Relaxed crystal structures

AgIrF7 (C2/m), relaxed in r2SCAN:
{"group": "C2/m", "cell": {"a": 11.107, "b": 9.009, "c": 6.342, "beta": 94.47}, "sites": [["Ag", "4g", 0, 0.1859, 0], ["Ir", "4i", 0.1902, 0.5, 0.2092], ["F", "4i", 0.0627, 0, 0.1668], ["F", "8j", 0.0665, 0.3495, 0.2282], ["F", "8j", 0.3061, 0.3482, 0.1892], ["F", "4i", 0.1554, 0.5, 0.92], ["F", "4i", 0.2176, 0.5, 0.4982]]}

SrIrF7 (C2/m), relaxed in PBE:
{"group": "C2/m", "cell": {"a": 15.184, "b": 7.977, "c": 4.667, "beta": 94.61}, "sites": [["Sr", "4i", 0.1078, 0, 0.2806], ["Ir", "4i", 0.3402, 0, 0.0099], ["F", "4i", 0.053, 0, 0.7629], ["F", "4i", 0.2383, 0, 0.7488], ["F", "4i", 0.4392, 0, 0.2676], ["F", "8j", 0.1076, 0.3232, 0.208], ["F", "8j", 0.2171, 0.3372, 0.7689]]}

CaIrF7 (C2/m), relaxed in PBE:
{"group": "C2/m", "cell": {"a": 17.588, "b": 7.246, "c": 4.685, "beta": 110.32}, "sites": [["Ca", "4i", 0.0871, 0, 0.3744], ["Ir", "4i", 0.354, 0, -0.0939], ["F", "4i", 0.0486, 0, 0.8073], ["F", "4i", 0.2491, 0, 0.5969], ["F", "4i", 0.4562, 0, 0.2038], ["F", "8j", 0.1097, 0.303, 0.3002], ["F", "8j", 0.1784, 0.3093, 0.8864]]}

SrIrF7 (C2/m), relaxed in r2SCAN:
{"group": "C2/m", "cell": {"a": 14.738, "b": 7.828, "c": 4.579, "beta": 94.69}, "sites": [["Sr", "4i", 0.1112, 0, 0.2834], ["Ir", "4i", 0.3408, 0, 0.0168], ["F", "4i", 0.0539, 0, 0.7644], ["F", "4i", 0.2375, 0, 0.7523], ["F", "4i", 0.4407, 0, 0.2792], ["F", "8j", 0.1052, 0.3236, 0.2045], ["F", "8j", 0.2189, 0.3359, 0.7603]]}

IrF5 (C2/c), relaxed in r2SCAN:
{"group": "C2/c", "cell": {"a": 9.807, "b": 4.95, "c": 7.201, "beta": 111.81}, "sites": [["Ir", "4a", 0, 0, 0], ["F", "4e", 0, 0.165, 0.25], ["F", "8f", 0.0923, 0.3097, 0.953], ["F", "8f", 0.186, 0.1381, 0.6348]]}

ZnIrF7 (C2/m), relaxed in PBE:
{"group": "C2/m", "cell": {"a": 10.889, "b": 8.722, "c": 6.792, "beta": 94.18}, "sites": [["Zn", "4g", 0, 0.1659, 0], ["Ir", "4i", 0.203, 0.5, 0.1622], ["F", "4i", 0.0614, 0, 0.1749], ["F", "8j", 0.0764, 0.3414, 0.1758], ["F", "8j", 0.3254, 0.3402, 0.1501], ["F", "4i", 0.1754, 0.5, 0.89], ["F", "4i", 0.2255, 0.5, 0.4347]]}
